Relaxed structures: P63/mmc Mg(10-11) on Cmcm ScGe2(001)

5 cells of Mg(10-11) on 3 of ScGe2(001), with [1-543] along [310]; the film is strained by −1.7% and −4.8% in the plane and +2.2% along its normal. The learned potential PET-MAD placed the film on the substrate, for up to three pairs of terminations. DFT then relaxed up to 6 Å on each side of the interface, with the rest of the substrate held and the rest of the film rigid, and the same atoms of each slab alone.

The interface (42 Ge, 50 Mg and 21 Sc atoms), relaxed in r2SCAN+rVV10:
113
Lattice="5.8022 7.4772 0 -5.8022 7.4772 0 0 0 38.4" pbc="T T F"
Ge -3.866 6.913 7.279
Ge 0.002 6.913 7.279
Ge 3.87 6.913 7.279
Sc 0.003 1.518 7.496
Sc -1.931 8.996 7.496
Sc 1.937 8.996 7.496
Ge -1.925 3.641 7.604
Ge 1.944 3.641 7.604
Ge 0.01 11.118 7.604
Ge 0.006 3.807 9.27
Sc -1.932 5.99 9.311
Sc 1.936 5.99 9.311
Ge -1.928 11.284 9.27
Ge 1.94 11.284 9.27
Sc 0.002 13.467 9.311
Ge -3.867 8.267 9.374
Ge 0.001 8.267 9.374
Ge 3.869 8.267 9.374
Sc 0.001 1.558 11.286
Ge -1.93 3.738 11.314
Ge 1.938 3.738 11.314
Ge -3.869 6.619 11.279
Ge -0.001 6.619 11.279
Ge 3.867 6.619 11.279
Sc -1.933 9.035 11.286
Sc 1.935 9.035 11.286
Ge 0.004 11.216 11.314
Ge 0 3.759 13.162
Sc -1.934 5.943 13.162
Sc 1.934 5.943 13.162
Ge -3.868 8.321 13.162
Ge 0 8.321 13.162
Ge 3.868 8.321 13.162
Ge -1.934 11.236 13.162
Ge 1.934 11.236 13.162
Sc 0 13.421 13.162
Sc -0.031 1.572 15.04
Ge 1.929 3.73 15.032
Ge -3.866 6.587 15.032
Ge 0.008 6.593 15.046
Ge 3.864 6.607 15.045
Ge 0.046 11.202 15.016
Ge -1.978 3.73 15.052
Sc -1.918 9.045 15.063
Sc 1.944 9.041 15.086
Ge -3.904 8.323 16.811
Ge -0.041 3.821 16.937
Ge 3.858 8.239 16.91
Ge 0.032 8.279 16.878
Ge -1.871 11.318 16.884
Sc 1.932 5.941 17.026
Ge 1.918 11.321 16.997
Sc 0.01 13.432 17.016
Sc -1.928 5.97 17.055
Ge 2.022 3.478 18.518
Sc -1.952 9.055 18.566
Sc -0.082 1.568 18.674
Sc 1.985 9.079 18.696
Ge -2.018 3.714 18.925
Ge -3.842 7.108 18.924
Ge -0.001 11.066 18.947
Ge 3.798 6.896 19.071
Ge -0.03 7.218 19.139
Mg 0.357 4.797 19.815
Mg 0.315 13.306 20.349
Mg -2.292 11.937 20.613
Mg -2.099 6.164 20.721
Mg -3.98 9.078 21.071
Mg 1.845 10.954 21.149
Mg 1.73 7.134 21.185
Mg -0.62 9.173 21.286
Mg -1.071 3.138 21.487
Mg 4.581 7.834 21.486
Mg 0.513 4.827 23.37
Mg -2.581 7.703 23.435
Mg -2.655 10.643 23.436
Mg -2.595 4.752 23.518
Mg 3.261 6.12 23.507
Mg 2.997 9.196 23.506
Mg 0.52 13.697 23.496
Mg 0.41 1.754 23.809
Mg 0.397 7.727 23.846
Mg 0.365 10.749 23.797
Mg -1.318 3.236 25.895
Mg -1.318 6.227 25.895
Mg 4.484 7.722 25.895
Mg -1.318 9.218 25.895
Mg -1.318 12.209 25.895
Mg 1.757 3.24 26.246
Mg 1.757 6.23 26.246
Mg -4.045 7.726 26.246
Mg 1.757 9.221 26.246
Mg 1.757 12.212 26.246
Mg -0.024 1.744 28.371
Mg -0.024 4.735 28.371
Mg -0.024 7.726 28.371
Mg -0.024 10.716 28.371
Mg -0.024 13.707 28.371
Mg 3.046 4.74 28.724
Mg -2.756 6.235 28.724
Mg 3.046 7.731 28.724
Mg -2.756 9.226 28.724
Mg 3.046 10.722 28.724
Mg 1.277 3.243 30.885
Mg 1.277 6.234 30.885
Mg -4.525 7.729 30.885
Mg 1.277 9.225 30.885
Mg 1.277 12.216 30.885
Mg -1.433 4.745 31.177
Mg 4.37 6.24 31.177
Mg -1.433 7.736 31.177
Mg 4.37 9.231 31.177
Mg -1.433 10.727 31.177

The slab of Cmcm ScGe2(001) alone (42 Ge and 21 Sc atoms), relaxed in r2SCAN+rVV10:
63
Lattice="5.8022 7.4772 0 -5.8022 7.4772 0 0 0 25.6" pbc="T T F"
Ge -3.866 6.913 6.915
Ge 0.002 6.913 6.915
Ge 3.87 6.913 6.915
Sc 0.003 1.518 7.131
Sc -1.931 8.996 7.131
Sc 1.937 8.996 7.131
Ge -1.925 3.641 7.239
Ge 1.944 3.641 7.239
Ge 0.01 11.118 7.239
Ge 0.006 3.807 8.905
Sc -1.932 5.99 8.946
Sc 1.936 5.99 8.946
Ge -1.928 11.284 8.905
Ge 1.94 11.284 8.905
Sc 0.002 13.467 8.946
Ge -3.867 8.267 9.009
Ge 0.001 8.267 9.009
Ge 3.869 8.267 9.009
Sc 0.001 1.558 10.922
Ge -1.93 3.738 10.95
Ge 1.938 3.738 10.95
Ge -3.869 6.619 10.915
Ge -0.001 6.619 10.915
Ge 3.867 6.619 10.915
Sc -1.933 9.035 10.922
Sc 1.935 9.035 10.922
Ge 0.004 11.216 10.95
Ge 0 3.759 12.797
Sc -1.934 5.943 12.797
Sc 1.934 5.943 12.797
Ge -3.868 8.321 12.797
Ge 0 8.321 12.797
Ge 3.868 8.321 12.797
Ge -1.934 11.236 12.797
Ge 1.934 11.236 12.797
Sc 0 13.421 12.797
Sc 0 1.541 14.681
Ge -1.934 3.714 14.667
Ge 1.933 3.714 14.667
Ge -3.868 6.633 14.695
Ge 0 6.633 14.695
Ge 3.869 6.633 14.695
Sc -1.934 9.018 14.682
Sc 1.934 9.019 14.682
Ge -0.001 11.192 14.666
Ge -3.869 8.313 16.581
Ge 0 8.312 16.581
Ge 3.868 8.313 16.581
Ge 0 3.83 16.686
Sc -1.934 5.997 16.654
Sc 1.934 5.997 16.654
Ge -1.934 11.308 16.686
Ge 1.935 11.307 16.685
Sc 0 13.474 16.654
Ge 1.935 3.684 18.35
Ge 0.002 11.162 18.349
Ge -1.934 3.685 18.35
Sc 0 1.502 18.468
Sc -1.933 8.979 18.468
Sc 1.935 8.979 18.468
Ge -3.868 6.943 18.64
Ge 0.001 6.944 18.64
Ge 3.869 6.944 18.64

The strained slab of P63/mmc Mg(10-11) alone (50 Mg atoms), relaxed in r2SCAN+rVV10:
50
Lattice="5.8022 7.4772 0 -5.8022 7.4772 0 0 0 24" pbc="T T F"
Mg 1.854 4.73 6.914
Mg -3.948 6.226 6.914
Mg 1.854 7.721 6.914
Mg -3.948 9.216 6.914
Mg 1.854 10.712 6.914
Mg -0.828 3.235 7.187
Mg -0.828 6.226 7.187
Mg 4.974 7.721 7.187
Mg -0.828 9.217 7.187
Mg -0.828 12.208 7.187
Mg -2.605 4.729 9.315
Mg 3.197 6.225 9.315
Mg -2.605 7.72 9.315
Mg 3.197 9.216 9.315
Mg -2.605 10.711 9.315
Mg 0.462 1.739 9.676
Mg 0.462 4.73 9.676
Mg 0.462 7.721 9.676
Mg 0.462 10.711 9.676
Mg 0.462 13.702 9.676
Mg -1.304 3.232 11.825
Mg -1.304 6.222 11.825
Mg 4.498 7.718 11.825
Mg -1.304 9.213 11.825
Mg -1.304 12.204 11.825
Mg 1.771 3.235 12.175
Mg 1.771 6.226 12.175
Mg -4.031 7.722 12.175
Mg 1.771 9.217 12.175
Mg 1.771 12.208 12.175
Mg -0.009 1.739 14.3
Mg -0.009 4.73 14.3
Mg -0.009 7.721 14.3
Mg -0.009 10.712 14.3
Mg -0.009 13.703 14.3
Mg 3.06 4.735 14.653
Mg -2.742 6.231 14.653
Mg 3.06 7.726 14.653
Mg -2.742 9.222 14.653
Mg 3.06 10.717 14.653
Mg 1.291 3.239 16.814
Mg 1.291 6.23 16.814
Mg -4.511 7.725 16.814
Mg 1.291 9.221 16.814
Mg 1.291 12.212 16.814
Mg -1.419 4.741 17.106
Mg 4.384 6.236 17.106
Mg -1.419 7.731 17.106
Mg 4.384 9.227 17.106
Mg -1.419 10.722 17.106
